Relaxed surfaces of SiNi7 (Fm-3m)

Miller indices refer to the conventional cell with roughly a = 6.9 Å. A slab's termination, or an adsorbate's site, needn't be the most stable one. Unless it was free, the lattice is the bulk crystal's, which may come from another functional.

A (111) slab (21 Ni and 3 Si atoms, net moment 7.8 μB), relaxed in PBEsol with the first 8 atoms held:
24
Lattice="4.8957 0 0 -2.4478 4.2398 0 0 0 23.9733" pbc="T T F"
Ni 0 1.413 10.987
Ni 2.448 1.413 10.987
Ni -1.224 3.533 10.987
Ni 1.224 3.533 10.987
Ni 1.224 0.707 12.986
Ni 3.672 0.707 12.986
Si 0 2.827 12.986
Ni 2.448 2.827 12.986
Ni 1.212 0.7 7.034
Ni 3.684 0.7 7.034
Ni 0 2.827 7.004
Ni 2.448 2.84 7.034
Si 0 0 8.99
Ni -1.222 2.121 8.991
Ni 1.222 2.121 8.991
Ni 0 4.238 8.991
Ni 0 0 14.996
Ni -1.221 2.122 14.979
Ni 1.221 2.122 14.979
Ni 0 4.236 14.979
Si 2.448 1.413 16.938
Ni 0 1.412 16.977
Ni -1.225 3.534 16.977
Ni 1.225 3.534 16.977

A (331) slab (49 Ni and 7 Si atoms, net moment 18.6 μB), relaxed in PBEsol with the first 20 atoms held:
56
Lattice="4.8957 0 0 2.4478 10.6699 0 0 0 25.0986" pbc="T T F"
Ni 2.448 1.685 10.961
Ni 4.896 1.685 10.961
Ni 3.672 7.02 10.961
Ni 6.12 7.02 10.961
Ni 1.224 3.65 11.755
Ni 3.672 3.65 11.755
Ni 2.448 8.985 11.755
Si 4.896 8.985 11.755
Ni 1.224 0.281 12.549
Ni 3.672 0.281 12.549
Ni 2.448 5.616 12.549
Ni 4.896 5.616 12.549
Ni 2.448 2.246 13.343
Si 4.896 2.246 13.343
Ni 3.672 7.581 13.343
Ni 6.12 7.581 13.343
Ni 1.224 4.212 14.138
Ni 3.672 4.212 14.138
Ni 2.448 9.547 14.138
Ni 4.896 9.547 14.138
Ni 1.201 2.522 7.132
Ni 3.695 2.522 7.132
Ni 2.448 4.494 7.845
Ni 4.896 4.492 7.812
Ni 3.654 9.881 7.877
Ni 6.138 9.881 7.877
Ni 2.448 1.111 8.584
Si 4.896 1.101 8.571
Ni 3.663 6.431 8.591
Ni 6.129 6.431 8.591
Ni 2.448 8.391 9.3
Ni 4.896 8.402 9.349
Ni 1.224 3.096 9.401
Ni 3.672 3.096 9.401
Si 2.448 5.076 10.174
Ni 4.896 5.068 10.171
Ni 3.673 10.37 10.186
Ni 6.118 10.37 10.186
Ni 1.222 0.834 14.913
Ni 3.674 0.834 14.913
Si 2.448 6.182 14.912
Ni 4.896 6.178 14.938
Ni 2.448 2.807 15.722
Ni 4.896 2.781 15.664
Ni 3.688 8.2 15.78
Ni 6.103 8.2 15.78
Ni 2.448 10.109 16.529
Si 4.896 10.134 16.484
Ni 1.211 4.746 16.57
Ni 3.685 4.746 16.57
Ni 2.448 6.696 17.139
Ni 4.896 6.716 17.228
Ni 1.233 1.367 17.281
Ni 3.663 1.367 17.281
Si 4.896 3.251 17.925
Ni 2.448 3.318 18.057

A (100) slab (21 Ni and 3 Si atoms, net moment 8 μB), relaxed in PBEsol with the first 8 atoms held:
24
Lattice="4.8957 0 0 0 4.8957 0 0 0 22.6344" pbc="T T F"
Ni 1.224 1.224 10.452
Ni 3.672 1.224 10.452
Ni 1.224 3.672 10.452
Ni 3.672 3.672 10.452
Ni 0 0 12.183
Ni 2.448 0 12.183
Ni 0 2.448 12.183
Si 2.448 2.448 12.183
Ni 1.207 1.207 7.061
Ni 3.689 1.207 7.061
Ni 1.207 3.689 7.061
Ni 3.689 3.689 7.061
Si 0 0 8.718
Ni 2.448 0 8.723
Ni 0 2.448 8.723
Ni 2.448 2.448 8.688
Ni 1.233 1.233 13.92
Ni 3.663 1.233 13.92
Ni 1.233 3.663 13.92
Ni 3.663 3.663 13.92
Si 0 0 15.539
Ni 2.448 0 15.633
Ni 0 2.448 15.633
Ni 2.448 2.448 15.634

A (211) slab (56 Ni and 8 Si atoms, net moment 20.9 μB), relaxed in PBEsol with the first 24 atoms held:
64
Lattice="4.8957 0 0 0 11.9919 0 0 0 24.5795" pbc="T T F"
Si 0 0 10.523
Ni 2.448 0 10.523
Ni 0 5.996 10.523
Ni 2.448 5.996 10.523
Ni 1.224 3.997 11.23
Ni 3.672 3.997 11.23
Ni 1.224 9.993 11.23
Ni 3.672 9.993 11.23
Ni 0 1.999 11.936
Ni 2.448 1.999 11.936
Ni 0 7.995 11.936
Si 2.448 7.995 11.936
Ni 1.224 0 12.643
Ni 3.672 0 12.643
Ni 1.224 5.996 12.643
Ni 3.672 5.996 12.643
Si 0 3.997 13.35
Ni 2.448 3.997 13.35
Ni 0 9.993 13.35
Ni 2.448 9.993 13.35
Ni 1.224 1.999 14.056
Ni 3.672 1.999 14.056
Ni 1.224 7.995 14.056
Ni 3.672 7.995 14.056
Ni 1.191 9.861 7.114
Ni 3.705 9.861 7.114
Ni 1.241 3.924 7.154
Ni 3.655 3.924 7.154
Ni 0 1.962 7.73
Ni 2.448 1.96 7.743
Ni 2.448 7.956 7.722
Si 0 7.954 7.766
Ni 1.211 6.001 8.356
Ni 3.685 6.001 8.356
Ni 1.214 11.973 8.373
Ni 3.682 11.973 8.373
Ni 0 4 9.142
Si 2.448 4.021 9.144
Ni 2.448 10.004 9.111
Ni 0 10.021 9.157
Ni 1.224 1.982 9.824
Ni 3.672 1.982 9.824
Ni 1.225 7.987 9.831
Ni 3.671 7.987 9.831
Ni 0 0.011 14.751
Si 2.448 0.024 14.755
Ni 0 6.002 14.753
Ni 2.448 6.011 14.763
Ni 1.21 3.985 15.43
Ni 3.686 3.985 15.43
Ni 1.23 9.988 15.442
Ni 3.666 9.988 15.442
Ni 0 1.967 16.225
Si 0 7.98 16.2
Ni 2.448 8.011 16.229
Ni 2.448 2.044 16.281
Ni 1.238 0.005 16.818
Ni 3.658 0.005 16.818
Ni 1.219 6.032 16.857
Ni 3.677 6.032 16.857
Si 2.448 4.122 17.399
Ni 0 4.026 17.49
Ni 0 9.953 17.454
Ni 2.448 10.064 17.489
